Relaxed structures: P63/mmc LiNbO2(0001) on Fm-3m KI(100)

10 cells of LiNbO2(0001) on 3 of KI(100), with [01-10] along [011]; the film is strained by +2.7% and −1.1% in the plane and −0.1% along its normal. The learned potential PET-MAD placed the film on the substrate, for up to three pairs of terminations. DFT then relaxed up to 6 Å on each side of the interface, with the rest of the substrate held and the rest of the film rigid, and the same atoms of each slab alone.

The interface (18 I, 18 K, 40 Li, 40 Nb and 80 O atoms), relaxed in r2SCAN+rVV10:
196
Lattice="4.9589 0 0 0 14.8766 0 0 0 53.76" pbc="T T F"
I 0.001 0.001 7.039
I 0.001 4.96 7.039
I 0.001 9.918 7.039
K 2.482 2.482 7.073
K 2.482 7.44 7.073
K 2.482 12.399 7.073
K 0.012 0.009 10.545
K 0.012 4.968 10.545
K 0.012 9.927 10.545
I 2.476 2.48 10.561
I 2.476 7.439 10.561
I 2.476 12.398 10.561
I 0 0 14.058
K 2.479 2.479 14.058
I 0 4.959 14.058
K 2.479 7.438 14.058
I 0 9.918 14.058
K 2.479 12.397 14.058
K 0 0 17.565
I 2.479 2.479 17.565
K 0 4.959 17.565
I 2.479 7.438 17.565
K 0 9.918 17.565
I 2.479 12.397 17.565
K 2.459 7.42 20.905
K 2.459 2.463 21.005
K 2.459 12.381 21.003
I 4.938 4.947 21.149
I 4.938 9.895 21.15
I 4.939 14.859 21.236
I 2.44 7.408 24.222
I 2.457 2.649 24.422
I 2.456 12.16 24.418
K 4.914 9.677 25.142
K 4.914 5.141 25.163
K 4.847 14.837 25.415
Li 2.37 1.522 26.815
Li 2.389 4.304 26.786
Li 2.364 7.394 26.797
Li 2.389 10.479 26.785
Li 2.37 13.265 26.816
O 1.555 5.872 27.676
O 3.984 7.392 27.745
O 1.555 8.913 27.677
O 3.986 10.375 27.75
O 1.561 14.831 27.677
O 3.985 1.43 27.768
O 1.546 2.929 27.76
O 3.986 4.41 27.751
O 1.547 11.856 27.759
O 3.985 13.356 27.767
Nb 0.691 1.441 29.044
Nb 0.693 4.417 29.037
Nb 3.188 5.904 29.047
Nb 0.688 7.392 29.006
Nb 3.188 8.881 29.047
Nb 0.693 10.368 29.036
Nb 0.691 13.343 29.043
Nb 3.193 2.928 29.082
Nb 3.193 11.857 29.081
Nb 3.188 14.831 29.07
O 1.517 5.913 30.344
O 1.517 8.872 30.344
O 4.013 1.438 30.386
O 1.519 2.932 30.374
O 4.013 4.427 30.375
O 4.011 7.392 30.356
O 4.013 10.358 30.375
O 1.519 11.853 30.374
O 4.013 13.346 30.386
O 1.517 14.83 30.364
Li 2.37 1.443 31.646
Li 4.865 2.931 31.649
Li 2.371 4.42 31.641
Li 4.858 5.91 31.633
Li 2.365 7.392 31.627
Li 4.858 8.875 31.633
Li 2.371 10.365 31.641
Li 4.865 11.854 31.648
Li 2.37 13.342 31.646
Li 4.859 14.83 31.646
O 0.746 1.442 32.912
O 3.226 2.929 32.912
O 0.746 4.417 32.912
O 3.226 5.905 32.912
O 0.746 7.392 32.912
O 3.226 8.88 32.912
O 0.746 10.368 32.912
O 3.226 11.855 32.912
O 0.746 13.343 32.912
O 3.226 14.831 32.912
Nb 4.046 1.441 34.232
Nb 1.567 2.928 34.232
Nb 4.046 4.416 34.232
Nb 1.567 5.904 34.232
Nb 4.046 7.391 34.232
Nb 1.567 8.879 34.232
Nb 4.046 10.367 34.232
Nb 1.567 11.854 34.232
Nb 4.046 13.342 34.232
Nb 1.567 14.83 34.232
O 0.746 1.44 35.552
O 3.225 2.927 35.552
O 0.746 4.415 35.552
O 3.225 5.903 35.552
O 0.746 7.39 35.552
O 3.225 8.878 35.552
O 0.746 10.366 35.552
O 3.225 11.853 35.552
O 0.746 13.341 35.552
O 3.225 14.829 35.552
Li 2.389 1.441 36.82
Li 4.869 2.928 36.82
Li 2.389 4.416 36.82
Li 4.869 5.904 36.82
Li 2.389 7.391 36.82
Li 4.869 8.879 36.82
Li 2.389 10.366 36.82
Li 4.869 11.854 36.82
Li 2.389 13.342 36.82
Li 4.869 14.829 36.82
O 4.033 1.439 38.09
O 1.553 2.927 38.09
O 4.033 4.414 38.09
O 1.553 5.902 38.09
O 4.033 7.39 38.09
O 1.553 8.877 38.09
O 4.033 10.365 38.09
O 1.553 11.853 38.09
O 4.033 13.34 38.09
O 1.553 14.828 38.09
Nb 0.734 1.439 39.409
Nb 3.213 2.926 39.409
Nb 0.734 4.414 39.409
Nb 3.213 5.902 39.409
Nb 0.734 7.389 39.409
Nb 3.213 8.877 39.409
Nb 0.734 10.365 39.409
Nb 3.213 11.852 39.409
Nb 0.734 13.34 39.409
Nb 3.213 14.828 39.409
O 4.033 1.44 40.728
O 1.554 2.928 40.728
O 4.033 4.415 40.728
O 1.554 5.903 40.728
O 4.033 7.391 40.728
O 1.554 8.878 40.728
O 4.033 10.366 40.728
O 1.554 11.853 40.728
O 4.033 13.341 40.728
O 1.554 14.829 40.728
Li 2.395 1.441 41.997
Li 4.888 2.927 41.993
Li 2.395 4.417 41.997
Li 4.888 5.902 41.993
Li 2.395 7.392 41.997
Li 4.888 8.878 41.993
Li 2.395 10.367 41.997
Li 4.888 11.853 41.993
Li 2.395 13.342 41.997
Li 4.888 14.828 41.993
O 3.224 2.932 43.23
O 3.224 5.907 43.23
O 3.224 8.883 43.23
O 3.224 11.858 43.23
O 3.224 14.833 43.23
O 0.772 1.444 43.262
O 0.772 4.42 43.262
O 0.772 7.395 43.262
O 0.772 10.37 43.262
O 0.772 13.346 43.262
Nb 4.047 1.442 44.541
Nb 4.047 4.417 44.541
Nb 4.047 7.392 44.541
Nb 4.047 10.368 44.541
Nb 4.047 13.343 44.541
Nb 1.593 2.93 44.593
Nb 1.593 5.906 44.593
Nb 1.593 8.881 44.593
Nb 1.593 11.856 44.593
Nb 1.593 14.831 44.593
O 3.26 2.929 45.845
O 3.26 5.904 45.845
O 3.26 8.879 45.845
O 3.26 11.855 45.845
O 3.26 14.83 45.845
O 0.73 1.441 45.918
O 0.73 4.417 45.918
O 0.73 7.392 45.918
O 0.73 10.367 45.918
O 0.73 13.342 45.918
Li 4.862 2.931 46.749
Li 4.862 5.906 46.749
Li 4.862 8.882 46.749
Li 4.862 11.857 46.749
Li 4.862 14.832 46.749

The strained slab of P63/mmc LiNbO2(0001) alone (40 Li, 40 Nb and 80 O atoms), relaxed in r2SCAN+rVV10:
160
Lattice="4.9589 0 0 0 14.8766 0 0 0 33.6" pbc="T T F"
Li 2.357 1.438 6.811
Li 2.357 4.413 6.811
Li 2.357 7.389 6.811
Li 2.357 10.364 6.811
Li 2.357 13.339 6.811
O 1.555 2.926 7.677
O 1.555 5.901 7.677
O 1.555 8.877 7.677
O 1.555 11.852 7.677
O 1.555 14.827 7.677
O 3.963 1.438 7.751
O 3.963 4.413 7.751
O 3.963 7.389 7.751
O 3.963 10.364 7.751
O 3.963 13.339 7.751
Nb 0.677 1.438 9.004
Nb 3.179 2.926 9.05
Nb 0.677 4.414 9.004
Nb 3.179 5.901 9.05
Nb 0.677 7.389 9.004
Nb 3.179 8.876 9.05
Nb 0.677 10.364 9.004
Nb 3.179 11.851 9.05
Nb 0.677 13.339 9.004
Nb 3.179 14.827 9.05
O 1.503 2.926 10.334
O 1.503 5.901 10.334
O 1.503 8.876 10.334
O 1.503 11.852 10.334
O 1.503 14.827 10.334
O 4.003 1.438 10.357
O 4.003 4.413 10.357
O 4.003 7.389 10.357
O 4.003 10.364 10.357
O 4.003 13.339 10.357
Li 2.353 1.439 11.616
Li 4.847 2.926 11.616
Li 2.353 4.414 11.616
Li 4.847 5.902 11.616
Li 2.353 7.389 11.616
Li 4.847 8.877 11.616
Li 2.353 10.365 11.616
Li 4.847 11.852 11.616
Li 2.353 13.34 11.616
Li 4.847 14.828 11.616
O 0.728 1.439 12.891
O 3.208 2.926 12.891
O 0.728 4.414 12.891
O 3.208 5.902 12.891
O 0.728 7.389 12.891
O 3.208 8.877 12.891
O 0.728 10.365 12.891
O 3.208 11.852 12.891
O 0.728 13.34 12.891
O 3.208 14.828 12.891
Nb 4.028 1.438 14.211
Nb 1.549 2.925 14.211
Nb 4.028 4.413 14.211
Nb 1.549 5.901 14.211
Nb 4.028 7.388 14.211
Nb 1.549 8.876 14.211
Nb 4.028 10.364 14.211
Nb 1.549 11.851 14.211
Nb 4.028 13.339 14.211
Nb 1.549 14.827 14.211
O 0.728 1.437 15.531
O 3.207 2.924 15.531
O 0.728 4.412 15.531
O 3.207 5.9 15.531
O 0.728 7.387 15.531
O 3.207 8.875 15.531
O 0.728 10.363 15.531
O 3.207 11.85 15.531
O 0.728 13.338 15.531
O 3.207 14.826 15.531
Li 2.371 1.437 16.799
Li 4.851 2.925 16.799
Li 2.371 4.413 16.799
Li 4.851 5.901 16.799
Li 2.371 7.388 16.799
Li 4.851 8.876 16.799
Li 2.371 10.363 16.799
Li 4.851 11.851 16.799
Li 2.371 13.339 16.799
Li 4.851 14.826 16.799
O 4.015 1.436 18.069
O 1.535 2.924 18.069
O 4.015 4.411 18.069
O 1.535 5.899 18.069
O 4.015 7.387 18.069
O 1.535 8.874 18.069
O 4.015 10.362 18.069
O 1.535 11.85 18.069
O 4.015 13.337 18.069
O 1.535 14.825 18.069
Nb 0.716 1.436 19.388
Nb 3.195 2.923 19.388
Nb 0.716 4.411 19.388
Nb 3.195 5.899 19.388
Nb 0.716 7.386 19.388
Nb 3.195 8.874 19.388
Nb 0.716 10.362 19.388
Nb 3.195 11.849 19.388
Nb 0.716 13.337 19.388
Nb 3.195 14.825 19.388
O 4.015 1.437 20.707
O 1.536 2.924 20.707
O 4.015 4.412 20.707
O 1.536 5.9 20.707
O 4.015 7.388 20.707
O 1.536 8.875 20.707
O 4.015 10.363 20.707
O 1.536 11.85 20.707
O 4.015 13.338 20.707
O 1.536 14.826 20.707
Li 2.377 1.438 21.976
Li 4.87 2.924 21.972
Li 2.377 4.413 21.976
Li 4.87 5.899 21.972
Li 2.377 7.389 21.976
Li 4.87 8.874 21.972
Li 2.377 10.364 21.976
Li 4.87 11.85 21.972
Li 2.377 13.339 21.976
Li 4.87 14.825 21.972
O 0.754 1.441 23.241
O 3.207 2.929 23.21
O 0.754 4.417 23.241
O 3.207 5.904 23.21
O 0.754 7.392 23.241
O 3.207 8.88 23.21
O 0.754 10.367 23.241
O 3.207 11.855 23.21
O 0.754 13.343 23.241
O 3.207 14.83 23.21
Nb 4.029 1.439 24.521
Nb 4.029 4.414 24.521
Nb 4.029 7.389 24.521
Nb 4.029 10.365 24.521
Nb 4.029 13.34 24.521
Nb 1.575 2.927 24.572
Nb 1.575 5.902 24.572
Nb 1.575 8.878 24.572
Nb 1.575 11.853 24.572
Nb 1.575 14.828 24.572
O 3.242 2.926 25.825
O 3.242 5.901 25.825
O 3.242 8.876 25.825
O 3.242 11.852 25.825
O 3.242 14.827 25.825
O 0.712 1.438 25.897
O 0.712 4.413 25.897
O 0.712 7.389 25.897
O 0.712 10.364 25.897
O 0.712 13.339 25.897
Li 4.844 2.928 26.728
Li 4.844 5.903 26.728
Li 4.844 8.879 26.728
Li 4.844 11.854 26.728
Li 4.844 14.829 26.728
